Relaxed surfaces of AgAsF6 (R-3)

Miller indices refer to the conventional cell with roughly a = 5.1 Å, c = 14.2 Å. A slab's termination, or an adsorbate's site, needn't be the most stable one. Unless it was free, the lattice is the bulk crystal's, which may come from another functional.

A (01-12) slab (3 Ag, 3 As and 18 F atoms), relaxed in r2SCAN+rVV10:
24
Lattice="5.0788 0 0 0 5.582 0 0 0 24.8115" pbc="T T F"
F 3.25 2.392 7.068
F 1.014 1.953 8.035
F 1.907 4.261 7.972
As 2.49 2.723 8.557
Ag 0.073 5.542 8.959
F 3.035 1.193 9.212
F 3.937 3.492 9.166
F 1.717 3.076 10.104
F 1.256 0.336 11.213
F 4.026 5.088 11.411
F 4.498 1.926 11.626
As 0 0.48 12.406
Ag 2.539 3.271 12.406
F 0.581 4.617 13.186
F 1.053 1.455 13.401
F 3.823 0.625 13.598
F 3.361 3.467 14.708
F 1.142 3.051 15.646
F 2.044 5.35 15.599
Ag 5.005 1.001 15.852
As 2.589 3.82 16.255
F 3.172 2.282 16.839
F 4.065 4.59 16.776
F 1.829 4.151 17.743

A (10-11) slab (6 Ag, 6 As and 36 F atoms), relaxed in r2SCAN+rVV10 with the first 18 atoms held:
48
Lattice="5.582 0 0 -0.9609 9.0457 0 0 0 27.0082" pbc="T T F"
Ag 2.311 1.671 11.403
Ag 4.621 6.194 11.403
F 0.252 0.429 11.931
F 2.562 4.952 11.931
F 3.543 0.022 12.752
F 0.271 4.544 12.752
F 2.11 3.047 13.434
F 4.421 7.57 13.434
As 5.102 0.245 13.504
As 1.83 4.768 13.504
F 4.821 1.966 13.574
F 1.55 6.489 13.574
F 1.078 0.469 14.256
F 3.389 4.992 14.256
F 4.37 0.062 15.077
F 1.098 4.585 15.077
Ag 4.621 3.342 15.605
Ag 1.35 7.865 15.605
F 2.789 8.012 7.654
Ag 0.238 0.255 7.929
F 0.16 2.743 7.868
F 0.489 7.277 8.154
F 3.417 3.083 8.597
F 2.396 5.888 8.898
F -0.498 4.844 9.138
As 1.941 7.511 9.103
F 2.394 0.151 9.318
As 4.942 3.144 9.375
F 4.828 1.413 9.705
F 3.39 7.842 10.027
F 0.923 3.149 10.161
F 1.086 7.152 10.578
F 4.182 3.381 10.923
F -0.522 6.155 16.085
F 2.574 2.385 16.43
F 2.737 6.388 16.847
F 0.271 1.695 16.981
F 4.414 8.124 17.303
As 4.3 6.393 17.633
F 2.227 0.339 17.691
As 1.719 2.025 17.905
F 4.158 4.692 17.871
F 1.264 3.649 18.111
F 0.244 6.454 18.411
F 3.171 2.26 18.854
Ag 4.383 0.236 19.08
F 3.5 6.793 19.14
F 0.872 1.525 19.354

A (20-25) slab (12 Ag, 12 As and 72 F atoms), relaxed in r2SCAN+rVV10 with the first 34 atoms held:
96
Lattice="10.1577 0 0 -2.5394 11.9991 0 0 0 24.8464" pbc="T T F"
As 2.539 8.328 10.682
As 7.618 8.328 10.682
F -0.496 3.653 10.751
F 4.582 3.653 10.751
F 1.631 9.796 10.936
F 6.71 9.796 10.936
F 1.135 7.385 11.109
F 6.213 7.385 11.109
Ag 0 0 11.553
Ag 5.079 0 11.553
F 1.405 4.614 11.996
F 6.484 4.614 11.996
F 0.908 2.204 12.169
F 5.987 2.204 12.169
As 0 3.672 12.423
As 5.079 3.672 12.423
F 3.036 8.346 12.355
F 8.115 8.346 12.355
F -0.496 10.996 12.492
F 4.582 10.996 12.492
F -0.908 5.14 12.677
F 4.17 5.14 12.677
F 3.674 2.729 12.85
F 8.753 2.729 12.85
Ag 0 7.343 13.294
Ag 5.079 7.343 13.294
F 1.405 11.957 13.737
F 6.484 11.957 13.737
F 0.908 9.547 13.911
F 5.987 9.547 13.911
F 0.496 3.69 14.096
F 5.575 3.69 14.096
As 0 11.015 14.164
As 5.079 11.015 14.164
F 1.766 0.796 7.182
F 6.979 0.985 7.231
F 0.25 6.852 7.187
F 2.495 5.446 7.404
As 0.472 5.141 7.62
F 4.628 7.465 7.807
F 8.833 5.057 8.028
F 3.9 1.562 8.193
Ag -0.082 8.99 8.196
Ag 5.094 9.45 8.223
F 8.929 1.927 8.426
Ag 4.248 5.534 8.412
F 0.619 11.214 8.445
F 5.948 11.482 8.473
As 2.454 0.827 8.754
As 7.562 0.975 8.835
F 2.093 8.333 8.995
F 7.173 8.348 8.99
F 1.743 2.356 9.113
F 6.078 5.375 9.124
F 6.655 2.397 9.263
F 0.799 5.456 9.267
F 3.69 11.939 9.315
F -1.513 11.994 9.38
Ag 7.75 4.518 9.959
F -1.135 9.285 10.293
F 3.944 9.297 10.297
F 3.12 0.736 10.382
F 3.454 6.878 10.432
F 8.53 6.876 10.405
F 8.14 0.87 10.489
F 1.625 0.465 14.415
F 6.707 0.467 14.441
F 7.096 6.474 14.357
F 1.959 6.607 14.465
F -1.405 10.045 14.55
F 3.675 10.057 14.553
Ag 7.487 2.825 14.888
F 4.053 7.348 15.466
F -1.151 7.403 15.531
F 4.28 1.887 15.58
F 8.582 4.946 15.583
F 9.159 1.968 15.722
F 3.336 4.987 15.734
F 0.447 11.009 15.851
F 5.524 10.994 15.857
As 7.674 6.369 16.012
As 2.625 6.516 16.092
Ag 0.831 1.809 16.434
F 6.308 5.416 16.42
F 6.749 7.86 16.373
F 1.92 8.128 16.401
Ag 7.603 9.893 16.623
F 1.179 5.782 16.653
Ag 2.621 10.352 16.65
F 6.404 2.286 16.819
F -2.089 11.877 17.039
As 4.607 2.202 17.227
F 2.584 1.897 17.442
F 8.258 6.358 17.616
F 4.829 0.491 17.659
F 3.313 6.547 17.664

A (01-15) slab (10 Ag, 10 As and 60 F atoms), relaxed in r2SCAN+rVV10 with the first 26 atoms held:
80
Lattice="9.0966 0 0 -2.8356 9.7538 0 0 0 26.3585" pbc="T T F"
F 4.332 0.313 11.737
F 2.915 5.19 11.737
F 7.282 3.299 11.762
F 5.864 8.175 11.762
Ag 0.59 2.816 11.983
Ag -0.828 7.693 11.983
F 7.361 0.442 12.23
F 2.994 2.333 12.205
F 5.943 5.318 12.23
F 1.576 7.21 12.205
F 2.257 0.139 13.06
F 0.839 5.016 13.06
As 3.72 1.082 13.179
As 2.302 5.958 13.179
F 5.184 2.024 13.298
F 3.766 6.901 13.298
F 0.079 1.721 14.129
F -1.339 6.598 14.129
F 3.029 4.707 14.154
F 1.611 9.583 14.154
Ag 5.433 4.224 14.375
Ag 4.015 9.101 14.375
F 3.108 1.85 14.621
F 7.837 3.741 14.596
F 1.69 6.726 14.621
F 6.419 8.618 14.596
F 2.859 2.688 7.018
F -0.919 9.116 7.006
F 1.024 4.328 7.312
F 3.971 8.557 7.322
Ag 8.208 0.397 7.352
F 1.247 7.256 7.669
F 0.687 1.953 7.939
F 1.212 9.639 7.975
As 0.07 8.359 8.142
As 1.87 3.23 8.314
F -1.067 7.114 8.334
Ag 3.911 6.749 8.526
F 3.057 4.457 8.731
F 7.023 3.734 9.343
F 2.689 2.075 9.369
F 5.925 8.722 9.395
Ag 5.011 1.479 9.668
F 0.903 3.692 9.685
F 7.379 0.994 9.816
F 5.713 5.764 9.83
F -0.047 8.742 9.79
F 3.739 8.551 10.544
F 5.044 3.572 10.774
As 6.503 4.532 10.779
F -1.141 5.5 10.835
As 5.197 9.445 10.806
F 0.402 0.619 11.003
F 7.039 1.544 15.356
F 5.746 6.417 15.523
As -0.592 2.472 15.552
As -1.899 7.385 15.579
F -0.44 8.345 15.585
F 0.865 3.366 15.815
F 0.061 1.169 16.543
F -1.109 6.152 16.529
F 4.652 3.175 16.569
Ag 2.429 0.684 16.691
F 3.702 8.225 16.673
F 4.751 0.088 16.99
F 7.776 3.195 16.963
F 6.678 8.182 17.015
F 1.548 7.46 17.628
Ag 0.693 5.168 17.833
F 5.671 4.803 18.024
As 2.734 8.687 18.044
As 4.535 3.558 18.217
F 6.754 0.21 18.419
F 3.393 2.278 18.384
F 3.358 4.661 18.689
Ag 8.329 1.766 19.007
F 0.633 3.359 19.036
F 3.581 7.589 19.047
F 1.746 9.229 19.341
F 5.524 2.801 19.353

A (2-1-13) slab (10 Ag, 10 As and 60 F atoms), relaxed in r2SCAN+rVV10 with the first 22 atoms held:
80
Lattice="8.7968 0 0 -2.9323 10.772 0 0 0 25.5972" pbc="T T F"
F 5.627 3.645 10.915
F 4.16 9.031 10.915
As 5.865 2.094 11.679
As 4.398 7.48 11.679
F 6.102 0.544 12.443
F 4.636 5.93 12.443
F 2.564 0.437 12.642
F 7.2 2.748 12.592
F 1.098 5.823 12.642
F 5.734 8.134 12.592
Ag 2.932 4.189 12.799
Ag 1.466 9.575 12.799
F 0.131 0.243 13.006
F 4.767 2.554 12.955
F -1.336 5.629 13.006
F 3.301 7.94 12.955
F 1.228 2.448 13.154
F -0.238 7.834 13.154
As 1.466 0.897 13.918
As 0 6.283 13.918
F 0.238 4.733 14.682
F -1.228 10.118 14.682
F 5.332 3.469 7.33
As 5.004 5.266 7.44
F 4.41 7.332 7.731
F 1.575 8.332 8.127
F 2.453 2.934 8.156
F 6.561 5.552 8.166
F -0.89 8.113 8.154
Ag 3.604 9.094 8.225
F 5.761 0.131 8.332
Ag 4.337 1.673 8.435
F 0.036 2.518 8.453
F 0.104 10.319 8.513
F 5.338 9.932 8.633
F 0.939 4.801 8.749
F 4.2 5.016 8.92
As 0.225 8.752 9.269
As 1.245 3.252 9.417
F 0.39 7.208 10.03
F 1.627 1.667 10.099
F 1.455 9.385 10.333
F 6.927 1.606 10.397
F 2.508 3.879 10.438
F 5.554 7.066 10.44
F -1 9.192 10.424
Ag -1.365 5.482 10.501
Ag -2.878 10.758 10.571
F 0.102 3.549 10.7
F 3.102 6.857 10.75
F 4.5 1.444 10.801
F 2.762 1.52 14.848
F 1.364 6.933 14.796
F 5.763 4.828 14.897
Ag 5.81 8.392 15.026
Ag 7.23 2.895 15.096
F 0.311 1.311 15.158
F 3.357 4.498 15.16
F -1.062 6.771 15.2
F 3.932 9.957 15.173
F 1.477 9.764 15.264
F 4.237 6.711 15.498
F 5.474 1.17 15.567
As 4.619 5.125 16.18
As 2.708 10.397 16.329
F 1.664 3.361 16.677
F 4.925 3.576 16.848
F -2.405 9.218 16.964
F 5.829 5.859 17.145
F 2.828 8.83 17.084
Ag 1.528 6.704 17.162
F 0.103 8.247 17.265
F 6.754 0.264 17.443
F -0.696 2.825 17.431
F 3.412 5.443 17.441
Ag -0.672 10.056 17.373
F 4.29 0.046 17.47
F 1.454 1.045 17.866
As 0.861 3.111 18.157
F 0.532 4.909 18.267

A (01-15) slab (16 Ag, 16 As and 96 F atoms), relaxed in r2SCAN+rVV10 with the first 46 atoms held:
128
Lattice="9.0966 0 0 -2.8356 9.7538 0 0 0 33.5336" pbc="T T F"
F 5.184 2.024 13.298
F 3.766 6.901 13.298
F 0.079 1.721 14.129
F -1.339 6.598 14.129
F 3.029 4.707 14.154
F 1.611 9.583 14.154
Ag 5.433 4.224 14.375
Ag 4.015 9.101 14.375
F 3.108 1.85 14.621
F 7.837 3.741 14.596
F 1.69 6.726 14.621
F 6.419 8.618 14.596
F 7.1 1.547 15.452
F 5.682 6.424 15.452
As -0.533 2.49 15.571
As -1.951 7.366 15.571
F 0.93 3.432 15.69
F -0.488 8.309 15.69
F 0.193 1.238 16.546
F 4.922 3.129 16.521
F -1.225 6.115 16.546
F 3.504 8.006 16.521
Ag 2.597 0.755 16.767
Ag 1.179 5.632 16.767
F 5.001 0.272 16.988
F 7.951 3.258 17.013
F 3.583 5.149 16.988
F 6.533 8.134 17.013
F 2.846 2.955 17.844
F 1.428 7.832 17.844
As 4.31 3.897 17.963
As 2.892 8.774 17.963
F 5.773 4.84 18.082
F 4.356 9.717 18.082
F 5.036 2.646 18.937
F 0.669 4.537 18.912
F 3.618 7.523 18.937
F -0.749 9.414 18.912
Ag 7.44 2.163 19.159
Ag 6.022 7.04 19.159
F 0.748 1.68 19.38
F 3.697 4.666 19.405
F -0.67 6.557 19.38
F 2.28 9.542 19.405
F 7.689 4.363 20.235
F 6.271 9.24 20.235
F 3.178 2.318 6.97
F 4.635 7.964 7.117
F -0.221 9.144 7.097
F 1.503 4.119 7.228
Ag 5.912 9.634 7.316
F 0.888 1.765 7.741
F 1.609 6.986 7.868
As 2.162 2.896 8.226
F -0.771 7.096 8.221
Ag 4.175 6.254 8.337
As 0.518 8.202 8.282
F 1.822 9.325 8.355
F 3.444 3.989 8.763
F 2.822 1.645 9.283
F 6.909 3.581 9.354
F 7.421 0.588 9.573
F 1.168 3.416 9.556
F 6.333 8.567 9.599
Ag 5.21 1.604 9.844
F 5.964 5.79 9.935
F 0.215 8.488 9.921
F 4.033 8.09 10.382
F -0.866 5.231 10.701
As 6.665 4.473 10.823
As 5.253 9.245 10.786
F 5.102 3.725 11
F 0.22 0.676 11.139
F 4.334 0.325 11.734
F 7.372 3.152 11.723
F 2.852 5.206 11.735
Ag 0.695 2.941 11.945
F 7.058 0.204 11.99
Ag -0.855 7.511 11.999
F 5.922 8.178 11.985
F 3 2.325 12.209
F 1.552 7.234 12.228
F 6.383 5.333 12.314
F 2.278 0.112 13.048
F 0.811 5.048 13.097
As 3.718 1.074 13.185
As 2.302 5.964 13.174
As 0.058 5.313 20.349
As 1.475 0.423 20.36
F 2.966 1.339 20.437
F 1.498 6.275 20.486
F 6.49 1.054 21.22
F 0.776 4.062 21.325
F -0.611 8.907 21.305
F 5.815 6.183 21.544
F 4.115 7.963 21.548
Ag 1.796 8.63 21.535
Ag 3.081 3.446 21.589
F 0.924 1.181 21.799
F 5.501 3.235 21.811
F -0.557 6.062 21.8
F 3.557 5.711 22.395
F 7.771 2.662 22.534
As 6.208 1.914 22.711
As 4.784 6.896 22.748
F 4.643 1.156 22.832
F 6.004 8.051 23.152
F 6.909 0.597 23.598
F 0.726 7.653 23.613
Ag 7.663 4.783 23.69
F 3.704 7.574 23.935
F 2.609 2.971 23.978
F 5.452 5.799 23.961
F 5.964 2.806 24.179
F 0.955 4.742 24.251
F 0.333 2.398 24.77
Ag 8.698 0.133 25.196
F -0.881 6.815 25.178
As 1.615 3.491 25.308
As 0.423 7.938 25.252
F 1.712 9.045 25.312
F -0.668 9.155 25.665
F 2.889 4.622 25.793
Ag 4.125 6.507 26.218
F 2.274 2.268 26.306
F 1.162 6.997 26.437
F 5.402 8.177 26.416
F 0.599 4.069 26.564

A (20-25) slab (18 Ag, 18 As and 108 F atoms), relaxed in r2SCAN+rVV10 with the first 62 atoms held:
144
Lattice="10.1577 0 0 -2.5394 11.9991 0 0 0 30.0696" pbc="T T F"
F 1.405 4.614 11.996
F 6.484 4.614 11.996
F 0.908 2.204 12.169
F 5.987 2.204 12.169
As 0 3.672 12.423
As 5.079 3.672 12.423
F 3.036 8.346 12.355
F 8.115 8.346 12.355
F -0.496 10.996 12.492
F 4.582 10.996 12.492
F -0.908 5.14 12.677
F 4.17 5.14 12.677
F 3.674 2.729 12.85
F 8.753 2.729 12.85
Ag 0 7.343 13.294
Ag 5.079 7.343 13.294
F 1.405 11.957 13.737
F 6.484 11.957 13.737
F 0.908 9.547 13.911
F 5.987 9.547 13.911
F 0.496 3.69 14.096
F 5.575 3.69 14.096
F 2.043 6.34 14.233
F 7.122 6.34 14.233
As 0 11.015 14.164
As 5.079 11.015 14.164
F 1.631 0.484 14.418
F 6.71 0.484 14.418
F -1.405 10.072 14.591
F 3.674 10.072 14.591
Ag 2.539 2.687 15.035
Ag 7.618 2.687 15.035
F -1.135 7.301 15.478
F 3.944 7.301 15.478
F 3.448 4.891 15.652
F 8.527 4.891 15.652
F 0.496 11.033 15.837
F 5.575 11.033 15.837
As 2.539 6.359 15.905
As 7.618 6.359 15.905
F 4.582 1.684 15.974
F 9.661 1.684 15.974
F 1.631 7.827 16.159
F 6.71 7.827 16.159
F 1.135 5.416 16.332
F 6.213 5.416 16.332
Ag 2.539 10.03 16.776
Ag 7.618 10.03 16.776
F 1.405 2.645 17.219
F 6.484 2.645 17.219
F 0.908 0.235 17.393
F 5.987 0.235 17.393
As 0 1.703 17.646
As 5.079 1.703 17.646
F 3.036 6.377 17.578
F 8.115 6.377 17.578
F -0.496 9.027 17.715
F 4.582 9.027 17.715
F 4.17 3.171 17.9
F 9.249 3.171 17.9
F 3.674 0.76 18.073
F 8.753 0.76 18.073
F 1.908 0.936 7.138
F 6.982 1.043 7.219
F 0.212 6.925 7.319
F 2.472 5.541 7.385
As 0.469 5.202 7.647
F 4.704 7.489 7.828
F 8.836 5.052 8.085
Ag 5.194 9.464 8.246
F 3.926 1.749 8.338
Ag 0.039 9.132 8.282
F 8.93 1.973 8.427
Ag 4.235 5.566 8.389
F 0.75 11.363 8.435
F 6.008 11.522 8.373
As 2.48 0.921 8.754
As 7.592 0.973 8.811
F 2.2 8.303 8.977
F 7.332 8.428 8.955
F 1.672 2.397 9.131
F 6.059 5.362 9.111
F -1.476 11.989 9.245
F 6.657 2.35 9.319
F 0.835 5.418 9.302
F 3.751 11.879 9.261
Ag 7.724 4.535 9.972
F 4.066 9.183 10.318
F 3.032 0.792 10.426
F 8.59 6.912 10.408
F -1.044 9.328 10.368
F 8.189 0.807 10.454
F 3.416 6.8 10.491
As 2.595 8.313 10.682
As 7.686 8.372 10.676
F -0.559 3.607 10.753
F 4.589 3.658 10.767
F 1.771 9.844 10.843
F 6.773 9.84 10.888
F 6.257 7.451 11
F 1.111 7.509 11.065
Ag 0.091 0.059 11.493
Ag 5.083 0.085 11.464
Ag -0.091 5.315 18.577
Ag 5.075 5.289 18.606
F 6.508 9.865 19.004
F 1.361 9.923 19.069
F 0.845 7.533 19.181
F 5.848 7.529 19.226
F 5.568 1.716 19.303
F 0.559 1.767 19.317
As -0.068 9.002 19.394
As 5.023 9.06 19.388
F 1.968 4.567 19.616
F 7.125 4.583 19.643
F 4.202 10.574 19.578
F -1.495 8.046 19.702
F -0.972 10.461 19.662
F 3.552 8.19 19.752
Ag 2.433 0.84 20.097
F 3.501 3.025 20.751
F -1.064 5.384 20.825
F 3.867 5.495 20.809
F 6.783 11.955 20.767
F 8.485 2.978 20.938
F 4.098 0.012 20.959
F 0.286 8.945 21.115
F 5.418 9.07 21.093
As 2.566 4.402 21.258
As 7.678 4.454 21.315
F 1.228 3.401 21.643
F 6.868 6.011 21.635
F 6.232 3.625 21.732
F 1.611 5.851 21.696
Ag 3.383 11.807 21.681
Ag 2.425 7.909 21.823
Ag 7.579 8.241 21.788
F 1.321 0.322 21.984
F 2.914 9.884 22.242
As 9.689 0.173 22.423
F 5.147 11.832 22.685
F 7.407 10.448 22.75
F 3.175 4.331 22.851
F 8.25 4.438 22.931

A (2-1-13) slab (16 Ag, 16 As and 96 F atoms), relaxed in r2SCAN+rVV10 with the first 46 atoms held:
128
Lattice="8.7968 0 0 -2.9323 10.772 0 0 0 32.3155" pbc="T T F"
F 0.131 0.243 13.006
F 4.767 2.554 12.955
F -1.336 5.629 13.006
F 3.301 7.94 12.955
F 1.228 2.448 13.154
F -0.238 7.834 13.154
As 1.466 0.897 13.918
As 0 6.283 13.918
F 0.238 4.733 14.682
F -1.228 10.118 14.682
F 2.802 1.551 14.831
F 1.336 6.937 14.831
F 5.496 4.626 14.882
F 4.03 10.012 14.882
Ag 7.331 2.991 15.038
Ag 5.865 8.377 15.038
F 0.368 1.357 15.194
F 3.063 4.432 15.245
F -1.098 6.743 15.194
F 1.597 9.818 15.245
F 5.627 1.25 15.394
F 4.16 6.636 15.394
As 4.398 5.086 16.158
As 2.932 10.472 16.158
F 4.636 3.535 16.922
F 3.17 8.921 16.922
F 7.2 0.354 17.07
F 1.098 3.429 17.121
F 5.734 5.74 17.07
F -0.368 8.815 17.121
Ag 2.932 1.794 17.277
Ag 1.466 7.18 17.277
F 4.767 0.16 17.434
F 3.301 5.546 17.434
F 7.461 3.234 17.485
F 5.995 8.62 17.485
F 1.228 0.053 17.633
F -0.238 5.439 17.633
As 0 3.888 18.397
As -1.466 9.274 18.397
F 0.238 2.338 19.161
F -1.228 7.724 19.161
F 1.336 4.543 19.31
F -0.131 9.929 19.31
F 5.496 2.231 19.361
F 4.03 7.617 19.361
F 5.314 3.466 7.442
As 4.919 5.251 7.55
F 4.321 7.308 7.814
F 6.537 5.621 8.071
F 1.532 8.366 8.114
F -0.934 8.149 8.201
F 2.469 3.04 8.27
Ag 3.568 9.099 8.286
F 5.738 0.141 8.375
Ag 4.312 1.684 8.542
F 0.127 2.282 8.542
F 0.673 4.698 8.63
F 5.324 9.907 8.646
F 0.063 10.335 8.632
F 4.342 5.019 9.14
As 0.218 8.73 9.308
As 1.175 3.285 9.462
F 0.394 7.153 9.995
F 1.748 1.836 10.294
F 2.28 4.193 10.447
F 5.594 7.236 10.418
F 1.479 9.322 10.356
Ag 0.207 0.003 10.504
F 6.979 1.385 10.546
Ag -1.483 5.502 10.472
F -0.968 9.125 10.523
F -0.053 3.528 10.673
F 3.138 7.041 10.659
F 4.54 1.308 10.876
F 5.719 3.468 10.867
F 4.226 9.194 11.056
As 4.419 7.56 11.67
As 5.892 1.984 11.76
F 4.635 5.951 12.305
F 2.551 0.427 12.639
F 6.054 0.495 12.636
F 1.091 5.829 12.64
F 7.209 2.664 12.661
F 5.738 8.129 12.665
Ag 2.962 4.207 12.791
Ag 1.442 9.532 12.818
Ag 7.301 0.579 19.525
Ag 5.889 6.025 19.498
F 3.054 2.121 19.655
F 4.209 4.29 19.68
F -1.084 4.359 19.677
F 1.593 7.428 19.651
F -2.557 9.729 19.676
F 2.696 9.606 20.01
As 4.371 2.801 20.555
As 2.912 7.997 20.646
F 3.104 6.364 21.26
F 4.544 1.318 21.449
F 5.723 3.478 21.44
F 1.52 1.258 21.643
F 4.193 8.517 21.656
F 3.284 3.401 21.769
Ag 1.259 4.782 21.811
F -0.498 6.432 21.793
Ag 0.017 10.055 21.844
F 7.983 0.592 21.868
F 1.737 8.321 21.897
F -0.282 2.95 22.021
F 5.852 6.236 21.959
F -1.86 8.404 22.32
As 0.291 1.501 22.854
As -1.684 6.828 23.008
F 2.989 10.539 23.176
F 0.793 0.087 23.685
F 7.268 5.223 23.683
F 2.006 5.651 23.669
F 1.339 2.503 23.773
Ag 5.951 3.101 23.774
F 4.525 4.645 23.941
F 7.794 1.745 24.045
Ag 3.762 6.459 24.029
F -0.532 7.409 24.114
F 5.798 7.191 24.202
F 0.794 9.936 24.245
F 3.009 8.25 24.502
As 2.412 10.306 24.765
F 4.948 1.32 24.873
